Relaxed structures from a DFT study of H on S's site in free-standing monolayer 2H-WS2

They can include metastable forms and reference structures, such as a clean host or a free molecule. Learned potentials proposed many of the starting structures, and made any amorphous part.

A slab (HS161W81, charge +1), relaxed in r2SCAN+rVV10:
243
Lattice="28.5298 0 0 -14.2649 24.7075 0 0 0 19" pbc="T T F"
S 0 1.83 7.845
S 3.167 1.853 7.922
S 25.362 1.853 7.922
S -1.603 4.562 7.921
S 1.603 4.562 7.922
S -12.701 23.783 7.923
S 12.701 23.784 7.922
S 6.339 1.838 7.982
S 9.51 1.835 8.005
S 12.68 1.834 8.015
S 15.849 1.834 8.015
S 19.02 1.835 8.004
S 22.191 1.838 7.981
S 4.762 4.579 7.978
S 7.929 4.58 8.002
S 11.097 4.579 8.017
S 14.265 4.579 8.022
S 17.433 4.579 8.017
S 20.601 4.579 8.002
S 23.768 4.579 7.977
S -3.177 7.316 7.98
S 0 7.317 7.964
S 3.176 7.316 7.981
S 6.346 7.322 8.002
S 9.514 7.323 8.018
S 12.681 7.323 8.027
S 15.848 7.323 8.026
S 19.016 7.323 8.018
S 22.184 7.322 8.001
S -4.76 10.063 8.003
S -1.588 10.064 7.989
S 1.588 10.064 7.989
S 4.759 10.063 8.003
S 7.929 10.066 8.016
S 11.097 10.066 8.026
S 14.265 10.066 8.03
S 17.432 10.066 8.026
S 20.6 10.066 8.016
S -6.344 12.81 8.013
S -3.173 12.81 8.005
S 0 12.81 8
S 3.173 12.809 8.005
S 6.344 12.809 8.013
S 9.513 12.81 8.021
S 12.681 12.809 8.026
S 15.849 12.809 8.026
S 19.017 12.81 8.022
S -7.929 15.555 8.014
S -4.758 15.555 8.011
S -1.586 15.556 8.007
S 1.586 15.556 8.007
S 4.758 15.555 8.01
S 7.928 15.554 8.014
S 11.097 15.553 8.017
S 14.265 15.552 8.018
S 17.433 15.553 8.017
S -9.514 18.3 8.004
S -6.343 18.301 8.006
S -3.172 18.302 8.008
S 0 18.302 8.009
S 3.171 18.302 8.008
S 6.343 18.301 8.005
S 9.514 18.299 8.004
S 12.682 18.296 8.002
S 15.848 18.297 8.003
S -11.102 21.044 7.982
S -7.928 21.046 7.991
S -4.756 21.048 8.002
S -1.585 21.049 8.009
S 1.585 21.049 8.008
S 4.756 21.048 8.001
S 7.928 21.046 7.99
S 11.102 21.044 7.981
S 14.265 21.039 7.978
S -9.513 23.794 7.966
S -6.341 23.796 7.991
S -3.17 23.796 8.007
S 0 23.796 8.011
S 3.17 23.796 8.006
S 6.34 23.796 7.99
S 9.513 23.794 7.965
W 0 0.046 9.446
W -1.545 2.722 9.445
W 1.545 2.722 9.446
W 3.133 0.022 9.493
W 6.325 0.007 9.54
W 22.204 0.007 9.539
W 25.397 0.022 9.493
W 4.733 2.746 9.532
W 23.796 2.746 9.532
W 0 5.447 9.492
W -3.16 5.472 9.531
W 3.16 5.472 9.532
W -1.584 8.22 9.538
W 1.584 8.22 9.538
W -12.691 21.981 9.532
W -9.523 21.971 9.54
W 9.523 21.971 9.539
W 12.691 21.981 9.532
W 9.502 0.003 9.563
W 12.677 0.002 9.574
W 15.852 0.002 9.573
W 19.028 0.003 9.562
W 7.914 2.747 9.56
W 11.09 2.746 9.576
W 14.265 2.746 9.58
W 17.439 2.746 9.575
W 20.615 2.746 9.559
W 6.334 5.487 9.558
W 9.506 5.49 9.576
W 12.679 5.491 9.586
W 15.851 5.491 9.586
W 19.023 5.49 9.576
W 22.196 5.487 9.558
W -4.751 8.226 9.558
W 4.751 8.226 9.559
W 7.922 8.233 9.576
W 11.094 8.235 9.588
W 14.265 8.236 9.592
W 17.436 8.235 9.587
W 20.607 8.233 9.575
W -6.339 10.977 9.574
W -3.168 10.973 9.561
W 0 10.971 9.554
W 3.168 10.973 9.561
W 6.338 10.977 9.574
W 9.509 10.98 9.585
W 12.68 10.981 9.591
W 15.85 10.981 9.591
W 19.021 10.98 9.585
W -7.926 13.726 9.58
W -4.755 13.723 9.572
W -1.585 13.721 9.566
W 1.585 13.721 9.566
W 4.755 13.723 9.572
W 7.926 13.726 9.579
W 11.095 13.728 9.585
W 14.265 13.728 9.587
W 17.434 13.728 9.585
W -9.513 16.475 9.575
W -6.343 16.473 9.573
W -3.172 16.471 9.571
W 0 16.47 9.57
W 3.171 16.471 9.57
W 6.343 16.473 9.572
W 9.513 16.475 9.574
W 12.681 16.475 9.576
W 15.849 16.475 9.576
W -11.101 19.226 9.56
W -7.932 19.223 9.563
W -4.759 19.22 9.568
W -1.587 19.218 9.571
W 1.586 19.218 9.57
W 4.759 19.219 9.567
W 7.931 19.223 9.562
W 11.101 19.226 9.559
W 14.265 19.224 9.559
W -6.349 21.968 9.556
W -3.174 21.965 9.568
W 0 21.964 9.572
W 3.174 21.965 9.567
W 6.349 21.968 9.555
H 0 1.83 10.439
S 3.091 1.832 11.054
S 6.31 1.83 11.106
S 9.495 1.83 11.129
S 12.675 1.829 11.139
S 15.855 1.829 11.139
S 19.035 1.829 11.128
S 22.22 1.83 11.105
S 25.439 1.832 11.053
S -1.547 4.506 11.053
S 1.547 4.506 11.053
S 4.735 4.564 11.105
S 7.911 4.57 11.128
S 11.088 4.572 11.142
S 14.265 4.573 11.147
S 17.442 4.572 11.142
S 20.619 4.57 11.128
S 23.795 4.564 11.104
S -3.154 7.295 11.104
S 0 7.272 11.08
S 3.154 7.295 11.105
S 6.328 7.312 11.128
S 9.502 7.317 11.143
S 19.027 7.317 11.143
S 22.202 7.312 11.127
S -1.58 10.043 11.112
S 1.58 10.043 11.112
S -4.747 10.053 11.126
S 4.746 10.054 11.127
S 7.918 10.062 11.142
S 20.611 10.062 11.141
S -6.336 12.808 11.138
S -3.167 12.801 11.128
S 0 12.798 11.123
S 3.167 12.801 11.128
S 6.336 12.808 11.138
S 9.507 12.813 11.146
S 19.022 12.813 11.146
S -7.926 15.561 11.139
S -4.756 15.556 11.134
S -1.585 15.552 11.131
S 1.585 15.552 11.131
S 4.756 15.556 11.134
S 7.926 15.561 11.138
S 11.095 15.564 11.142
S 14.265 15.565 11.143
S 17.434 15.564 11.142
S -9.517 18.315 11.128
S -6.347 18.309 11.13
S -3.174 18.304 11.132
S 0 18.302 11.132
S 3.174 18.304 11.131
S 6.347 18.309 11.129
S 9.517 18.315 11.127
S 12.682 18.317 11.128
S 15.847 18.317 11.128
S -1.589 21.049 11.132
S 1.589 21.049 11.132
S -11.11 21.074 11.106
S -7.942 21.063 11.115
S -4.766 21.054 11.126
S 4.766 21.054 11.125
S 7.942 21.063 11.113
S 11.109 21.074 11.105
S 14.265 21.071 11.105
S -9.553 23.817 11.082
S -6.362 23.8 11.115
S -3.18 23.795 11.131
S 0 23.793 11.135
S 3.18 23.795 11.13
S 6.362 23.799 11.113
S 9.552 23.817 11.081
S -12.721 23.86 11.054
S 12.721 23.86 11.054
S 12.677 7.318 11.152
S 15.853 7.318 11.152
S 11.091 10.065 11.151
S 14.265 10.066 11.155
S 17.438 10.065 11.151
S 12.679 12.815 11.151
S 15.851 12.815 11.151

A slab (HS71W36, net moment 1 μB), relaxed in r2SCAN+rVV10:
108
Lattice="19.0199 0 0 -9.5099 16.4717 0 0 0 19" pbc="T T F"
S 0.007 1.835 7.868
S 3.209 1.826 7.895
S 15.845 1.841 7.937
S 1.6 4.611 7.896
S 7.932 15.547 7.936
S 6.355 1.831 7.969
S 9.515 1.832 7.99
S 12.681 1.835 7.986
S -1.596 4.55 7.952
S 4.771 4.585 7.96
S 7.937 4.58 7.989
S 11.101 4.579 8.001
S 14.266 4.576 7.994
S -3.173 7.309 7.998
S -0.006 7.319 7.974
S 3.178 7.333 7.97
S 6.349 7.329 7.989
S 9.517 7.325 8.005
S 12.682 7.32 8.009
S -4.76 10.062 8.008
S -1.592 10.061 7.995
S 1.582 10.066 7.985
S 4.759 10.069 7.99
S 7.931 10.069 7.999
S 11.096 10.067 8.008
S -6.351 12.814 7.996
S -3.177 12.806 7.994
S -0.006 12.807 7.99
S 3.166 12.807 7.984
S 6.344 12.81 7.985
S 9.511 12.812 7.992
S 4.743 15.55 7.965
S -7.953 15.56 7.95
S -4.759 15.551 7.972
S -1.586 15.553 7.984
S 1.579 15.555 7.984
W 1.607 2.757 9.391
W 3.144 0.025 9.5
W 6.333 0.005 9.536
W 9.507 -0.001 9.549
W 12.681 0 9.54
W 15.859 0.005 9.504
W 18.967 0.06 9.476
W 4.75 2.745 9.51
W 7.925 2.746 9.547
W 14.281 2.737 9.545
W 17.46 2.669 9.477
W -3.155 5.465 9.549
W 0.009 5.455 9.502
W 3.167 5.486 9.51
W 6.343 5.492 9.542
W 1.585 8.227 9.537
W 4.755 8.235 9.547
W 3.168 10.979 9.549
W -4.765 13.734 9.549
W 1.583 13.725 9.547
W 4.755 13.727 9.54
W 7.926 13.744 9.543
W -7.939 13.752 9.546
W 11.1 2.744 9.556
W 9.514 5.491 9.562
W 12.687 5.486 9.566
W -4.75 8.228 9.569
W -1.583 8.223 9.551
W 7.927 8.239 9.562
W 11.098 8.237 9.572
W -6.344 10.989 9.568
W -3.172 10.979 9.562
W -0.002 10.976 9.552
W 6.341 10.986 9.555
W 9.509 10.989 9.564
W -1.59 13.727 9.552
H -0.277 1.671 10.494
S 3.102 1.852 11.04
S 1.57 4.503 11.041
S 6.318 1.834 11.095
S 9.507 1.828 11.113
S 12.695 1.823 11.109
S 15.902 1.807 11.082
S -1.537 4.485 11.063
S 4.741 4.567 11.082
S 7.918 4.572 11.114
S 11.099 4.569 11.125
S 14.284 4.559 11.117
S -3.153 7.295 11.119
S 0.007 7.278 11.088
S 3.163 7.299 11.096
S 6.334 7.316 11.114
S 9.509 7.32 11.129
S 12.686 7.315 11.132
S -4.755 10.067 11.128
S -1.582 10.055 11.117
S 1.584 10.053 11.108
S 4.752 10.065 11.113
S 7.922 10.073 11.124
S 11.093 10.075 11.131
S -6.354 12.839 11.117
S -3.178 12.82 11.116
S -0.002 12.81 11.112
S 3.172 12.813 11.107
S 6.342 12.828 11.108
S 9.506 12.836 11.115
S -7.978 15.642 11.062
S -4.788 15.583 11.086
S -1.597 15.562 11.108
S 1.587 15.557 11.107
S 4.771 15.566 11.088
S 7.932 15.612 11.081

A slab (HS71W36, net moment 1 μB), relaxed in rev-vdW-DF2:
108
Lattice="19.0394 0 0 -9.5197 16.4886 0 0 0 19" pbc="T T F"
S 0.002 1.835 7.847
S 3.201 1.835 7.906
S 15.854 1.845 7.925
S -1.597 4.557 7.944
S 1.601 4.598 7.91
S -7.962 15.578 7.949
S 7.945 15.563 7.933
S 6.356 1.835 7.973
S 9.522 1.835 7.989
S 12.691 1.837 7.982
S 4.773 4.588 7.966
S 7.941 4.584 7.991
S 11.108 4.583 7.997
S 14.278 4.581 7.987
S -3.177 7.319 7.99
S -0.004 7.323 7.972
S 3.179 7.333 7.975
S 6.353 7.334 7.992
S 9.524 7.332 8.004
S 12.692 7.329 8.004
S -4.766 10.074 8.002
S -1.593 10.071 7.99
S 1.584 10.074 7.984
S 4.764 10.078 7.991
S 7.937 10.08 8
S 11.105 10.079 8.005
S -6.358 12.828 7.991
S -3.18 12.82 7.99
S -0.006 12.82 7.986
S 3.17 12.819 7.982
S 6.353 12.824 7.985
S 9.519 12.827 7.991
S -4.763 15.569 7.969
S -1.589 15.57 7.982
S 1.58 15.571 7.981
S 4.748 15.565 7.961
W 1.59 2.737 9.426
W 3.149 0.027 9.511
W 6.338 0.004 9.548
W 12.694 0 9.549
W 15.877 0.009 9.51
W 18.988 0.072 9.483
W 4.75 2.747 9.531
W 17.47 2.666 9.472
W 0.009 5.457 9.513
W 3.168 5.486 9.531
W 9.517 -0.001 9.559
W 7.931 2.748 9.561
W 11.11 2.747 9.566
W 14.296 2.74 9.551
W -3.161 5.474 9.552
W 6.347 5.496 9.559
W 9.522 5.496 9.574
W 12.698 5.491 9.573
W -4.756 8.237 9.575
W -1.586 8.231 9.558
W 1.585 8.233 9.55
W 4.758 8.242 9.563
W 7.934 8.248 9.576
W 11.108 8.246 9.581
W -6.351 11.001 9.576
W -3.176 10.99 9.569
W -0.002 10.986 9.562
W 3.171 10.99 9.561
W 6.348 10.998 9.569
W 9.518 11.002 9.576
W -4.77 13.748 9.558
W -1.592 13.74 9.561
W 1.585 13.739 9.557
W 4.761 13.743 9.55
W -7.946 13.765 9.556
W 7.936 13.763 9.556
H 0.046 1.861 10.433
S 3.107 1.846 11.077
S 6.325 1.834 11.123
S 9.517 1.829 11.137
S 12.709 1.826 11.13
S 15.924 1.809 11.102
S -1.548 4.485 11.077
S 1.568 4.506 11.073
S 4.745 4.571 11.115
S 7.927 4.577 11.141
S 11.111 4.574 11.147
S 14.298 4.565 11.135
S -3.158 7.303 11.138
S 0.003 7.283 11.111
S 3.164 7.306 11.124
S 6.34 7.324 11.142
S -4.76 10.076 11.148
S -1.585 10.064 11.138
S 1.584 10.063 11.132
S 4.756 10.076 11.139
S 7.93 10.084 11.15
S -3.182 12.832 11.137
S -0.002 12.823 11.134
S 3.175 12.828 11.13
S 6.349 12.844 11.133
S -6.359 12.851 11.139
S 9.517 12.851 11.139
S -4.794 15.597 11.11
S -1.598 15.576 11.131
S 1.59 15.573 11.129
S 4.779 15.585 11.109
S 7.944 15.643 11.103
S -7.988 15.659 11.082
S 9.519 7.328 11.153
S 12.699 7.323 11.152
S 11.105 10.085 11.153

A slab (HS161W81, net moment 1 μB), relaxed in r2SCAN+rVV10:
243
Lattice="28.5298 0 0 -14.2649 24.7075 0 0 0 19" pbc="T T F"
S 0.004 1.835 7.842
S 3.201 1.829 7.901
S 25.349 1.843 7.924
S -1.595 4.554 7.943
S 1.598 4.598 7.905
S -12.707 23.797 7.947
S 12.692 23.784 7.932
S 6.351 1.831 7.976
S 9.515 1.83 8.004
S 12.682 1.831 8.016
S 15.85 1.832 8.017
S 19.018 1.833 8.009
S 22.187 1.835 7.989
S 4.768 4.583 7.965
S 7.934 4.578 7.995
S 11.101 4.577 8.014
S 14.268 4.578 8.022
S 17.436 4.578 8.021
S 20.605 4.578 8.011
S 23.773 4.576 7.991
S -3.172 7.31 7.998
S -0.004 7.318 7.976
S 3.176 7.328 7.977
S 6.346 7.327 7.996
S 9.516 7.325 8.013
S 12.684 7.324 8.024
S 15.853 7.323 8.028
S 19.022 7.322 8.026
S 22.19 7.319 8.017
S -4.756 10.06 8.022
S -1.588 10.062 8.007
S 1.584 10.067 8
S 4.757 10.069 8.006
S 7.929 10.07 8.015
S 11.099 10.07 8.024
S 14.268 10.069 8.031
S 17.437 10.068 8.033
S 20.605 10.065 8.03
S -6.342 12.809 8.031
S -3.173 12.807 8.023
S -0.003 12.809 8.016
S 3.169 12.811 8.014
S 6.342 12.813 8.018
S 9.513 12.814 8.023
S 12.683 12.814 8.03
S 15.852 12.814 8.034
S 19.02 12.812 8.034
S -7.929 15.557 8.031
S -4.759 15.554 8.028
S -1.589 15.554 8.023
S 1.582 15.554 8.019
S 4.754 15.555 8.018
S 7.927 15.557 8.019
S 11.098 15.558 8.024
S 14.267 15.559 8.028
S 17.434 15.559 8.031
S -9.516 18.305 8.022
S -6.345 18.3 8.023
S -3.174 18.299 8.023
S -0.004 18.299 8.02
S 3.167 18.299 8.016
S 6.339 18.299 8.012
S 9.513 18.301 8.012
S 12.682 18.303 8.015
S 15.848 18.305 8.02
S -7.929 21.045 8.007
S -4.757 21.045 8.015
S -1.587 21.045 8.018
S 1.581 21.045 8.016
S 4.75 21.044 8.007
S 7.921 21.042 7.996
S 11.1 21.045 7.992
S 14.264 21.049 7.995
S -11.106 21.053 7.999
S -9.511 23.789 7.974
S -6.338 23.79 7.998
S -3.169 23.791 8.012
S -0.001 23.792 8.016
S 3.166 23.792 8.011
S 6.333 23.791 7.995
S 9.498 23.785 7.966
W 1.591 2.737 9.403
W 3.145 0.027 9.499
W 6.33 0.006 9.543
W 22.195 0.001 9.544
W 25.373 0.011 9.498
W 28.481 0.073 9.465
W 4.744 2.745 9.516
W 23.794 2.737 9.541
W 26.967 2.665 9.456
W -3.156 5.463 9.543
W 0.008 5.451 9.5
W 3.164 5.478 9.516
W 6.338 5.489 9.548
W 1.585 8.221 9.545
W -12.695 21.991 9.547
W 9.514 21.968 9.546
W 12.684 21.987 9.545
W 9.504 0.001 9.567
W 12.678 0 9.577
W 15.85 0 9.577
W 19.023 0 9.567
W 7.92 2.746 9.555
W 11.093 2.745 9.574
W 14.265 2.745 9.581
W 17.438 2.744 9.579
W 20.613 2.743 9.566
W 9.509 5.49 9.57
W 12.681 5.491 9.583
W 15.852 5.49 9.587
W 19.025 5.488 9.583
W 22.198 5.482 9.57
W -4.746 8.221 9.576
W -1.581 8.217 9.555
W 4.752 8.229 9.557
W 7.924 8.235 9.571
W 11.095 8.236 9.583
W 14.267 8.236 9.591
W 17.438 8.235 9.592
W 20.61 8.231 9.588
W -6.336 10.975 9.59
W -3.167 10.971 9.58
W 0 10.971 9.57
W 3.168 10.974 9.569
W 6.339 10.979 9.575
W 9.51 10.982 9.584
W 12.681 10.983 9.591
W 15.852 10.983 9.596
W 19.023 10.98 9.595
W -7.925 13.727 9.595
W -4.755 13.723 9.59
W -1.586 13.721 9.583
W 1.584 13.721 9.579
W 4.754 13.724 9.579
W 7.925 13.727 9.583
W 11.096 13.73 9.589
W 14.265 13.731 9.594
W 17.435 13.73 9.596
W -9.514 16.479 9.591
W -6.343 16.474 9.59
W -3.172 16.47 9.587
W -0.002 16.469 9.583
W 3.169 16.47 9.58
W 6.34 16.472 9.579
W 9.511 16.476 9.581
W 12.68 16.479 9.586
W 15.848 16.48 9.59
W -11.103 19.234 9.577
W -7.932 19.224 9.58
W -4.759 19.219 9.583
W -1.588 19.216 9.583
W 1.584 19.216 9.58
W 4.755 19.217 9.574
W 7.926 19.22 9.569
W 11.098 19.228 9.569
W 14.262 19.231 9.574
W -9.522 21.975 9.555
W -6.347 21.967 9.568
W -3.174 21.963 9.577
W -0.002 21.962 9.579
W 3.17 21.962 9.574
W 6.342 21.964 9.561
H -0.02 1.826 10.415
S 3.1 1.847 11.047
S 1.565 4.497 11.044
S 6.312 1.836 11.101
S 9.497 1.832 11.128
S 12.675 1.83 11.14
S 15.853 1.828 11.141
S 19.031 1.826 11.133
S 22.215 1.824 11.112
S 25.424 1.809 11.075
S -1.54 4.476 11.053
S 4.737 4.564 11.088
S 7.912 4.572 11.121
S 11.088 4.574 11.138
S 14.264 4.573 11.146
S 17.441 4.571 11.145
S 20.618 4.566 11.136
S 23.8 4.555 11.115
S -3.149 7.284 11.121
S 0.006 7.268 11.091
S 3.16 7.29 11.102
S 6.331 7.31 11.121
S 9.504 7.317 11.137
S 12.677 7.319 11.148
S 22.203 7.306 11.141
S -4.745 10.049 11.144
S -1.577 10.041 11.13
S 1.584 10.041 11.123
S 4.75 10.052 11.129
S 7.92 10.061 11.139
S 11.092 10.065 11.149
S -3.166 12.8 11.147
S 0.002 12.798 11.139
S 3.168 12.801 11.138
S 6.337 12.807 11.142
S 9.508 12.812 11.148
S -1.585 15.552 11.147
S 1.585 15.552 11.143
S 4.755 15.555 11.142
S 7.925 15.56 11.143
S 11.094 15.565 11.148
S -9.519 18.32 11.145
S -6.347 18.31 11.146
S -3.174 18.304 11.146
S -0.001 18.301 11.144
S 3.172 18.303 11.14
S 6.343 18.307 11.136
S 9.513 18.315 11.135
S 12.678 18.32 11.14
S 15.844 18.322 11.143
S -1.589 21.05 11.142
S 1.586 21.048 11.14
S -11.113 21.085 11.123
S -7.941 21.066 11.13
S -4.765 21.055 11.138
S 4.761 21.051 11.132
S 7.934 21.059 11.12
S 11.102 21.075 11.115
S 14.261 21.082 11.12
S -9.548 23.823 11.091
S -6.36 23.803 11.122
S -3.179 23.796 11.136
S -0.001 23.793 11.14
S 3.176 23.793 11.135
S 6.354 23.796 11.119
S 9.535 23.809 11.089
S -12.737 23.885 11.057
S 12.695 23.867 11.076
S 15.852 7.318 11.152
S 19.027 7.314 11.15
S 14.264 10.066 11.155
S 17.437 10.064 11.157
S 20.611 10.059 11.154
S -6.337 12.806 11.154
S 12.678 12.815 11.154
S 15.85 12.815 11.158
S 19.021 12.812 11.158
S -7.927 15.562 11.154
S -4.756 15.556 11.151
S 14.263 15.567 11.152
S 17.432 15.566 11.155

A slab (HS71W36, charge -1, net moment 2 μB), relaxed in rev-vdW-DF2:
108
Lattice="19.0394 0 0 -9.5197 16.4886 0 0 0 19" pbc="T T F"
S 0 1.832 7.846
S 3.19 1.835 7.923
S 15.851 1.835 7.923
S -1.597 4.594 7.923
S 1.596 4.592 7.923
S -7.927 15.558 7.923
S 7.927 15.557 7.923
S 6.349 1.835 7.985
S 9.52 1.834 7.999
S 12.691 1.835 7.985
S 4.763 4.582 7.982
S 7.934 4.581 8.002
S 11.105 4.581 8.002
S 14.276 4.582 7.983
S -3.177 7.329 7.985
S 0 7.335 7.97
S 3.176 7.329 7.985
S 6.348 7.329 8.002
S 9.52 7.328 8.008
S 12.692 7.329 8.002
S -4.762 10.075 7.999
S -1.588 10.079 7.99
S 1.588 10.079 7.99
S 4.762 10.075 7.999
S 7.933 10.075 8.002
S 11.106 10.075 8.002
S -6.347 12.821 7.985
S -3.171 12.822 7.989
S 0 12.824 7.992
S 3.172 12.822 7.99
S 6.347 12.821 7.985
S 9.52 12.821 7.982
S -4.754 15.569 7.97
S -1.584 15.572 7.99
S 1.584 15.572 7.99
S 4.754 15.569 7.97
W -0.001 0.03 9.45
W 3.153 0.013 9.511
W 15.888 0.012 9.512
W -1.56 2.735 9.451
W 1.561 2.732 9.451
W 4.741 2.742 9.544
W 14.299 2.741 9.544
W -3.158 5.483 9.544
W -0.001 5.472 9.512
W 3.158 5.483 9.544
W -7.936 13.76 9.544
W 7.937 13.76 9.544
W 6.342 0 9.556
W 9.52 -0.001 9.568
W 12.698 0 9.556
W 7.928 2.746 9.571
W 11.112 2.746 9.572
W 6.341 5.493 9.571
W 9.52 5.494 9.58
W 12.699 5.493 9.571
W -4.755 8.241 9.572
W -1.585 8.24 9.556
W 1.584 8.24 9.556
W 4.755 8.241 9.572
W 7.931 8.245 9.58
W 11.108 8.245 9.58
W -6.347 10.999 9.572
W -3.172 10.993 9.569
W 0 10.991 9.566
W 3.172 10.993 9.569
W 6.347 10.998 9.572
W 9.52 10.999 9.571
W -4.762 13.744 9.556
W -1.588 13.741 9.566
W 1.588 13.741 9.566
W 4.763 13.744 9.556
H 0.003 1.834 10.404
S 3.093 1.834 11.087
S 6.321 1.829 11.133
S 9.52 1.83 11.145
S 12.719 1.829 11.133
S 15.948 1.834 11.087
S -1.548 4.51 11.087
S 1.548 4.508 11.086
S 4.736 4.566 11.126
S 7.925 4.575 11.149
S 11.115 4.575 11.149
S 14.304 4.566 11.126
S -3.158 7.308 11.133
S 0 7.293 11.112
S 3.158 7.307 11.133
S 6.338 7.324 11.149
S 12.701 7.324 11.149
S -4.758 10.078 11.145
S -1.584 10.068 11.139
S 1.584 10.068 11.139
S 4.758 10.077 11.145
S 7.933 10.086 11.149
S 11.107 10.086 11.149
S -6.357 12.848 11.133
S -3.179 12.831 11.139
S 0 12.825 11.14
S 3.179 12.831 11.139
S 6.357 12.848 11.133
S 9.52 12.853 11.127
S -7.976 15.642 11.086
S -4.791 15.591 11.111
S -1.595 15.575 11.139
S 1.595 15.575 11.139
S 4.791 15.591 11.111
S 7.976 15.641 11.087
S 9.52 7.328 11.154
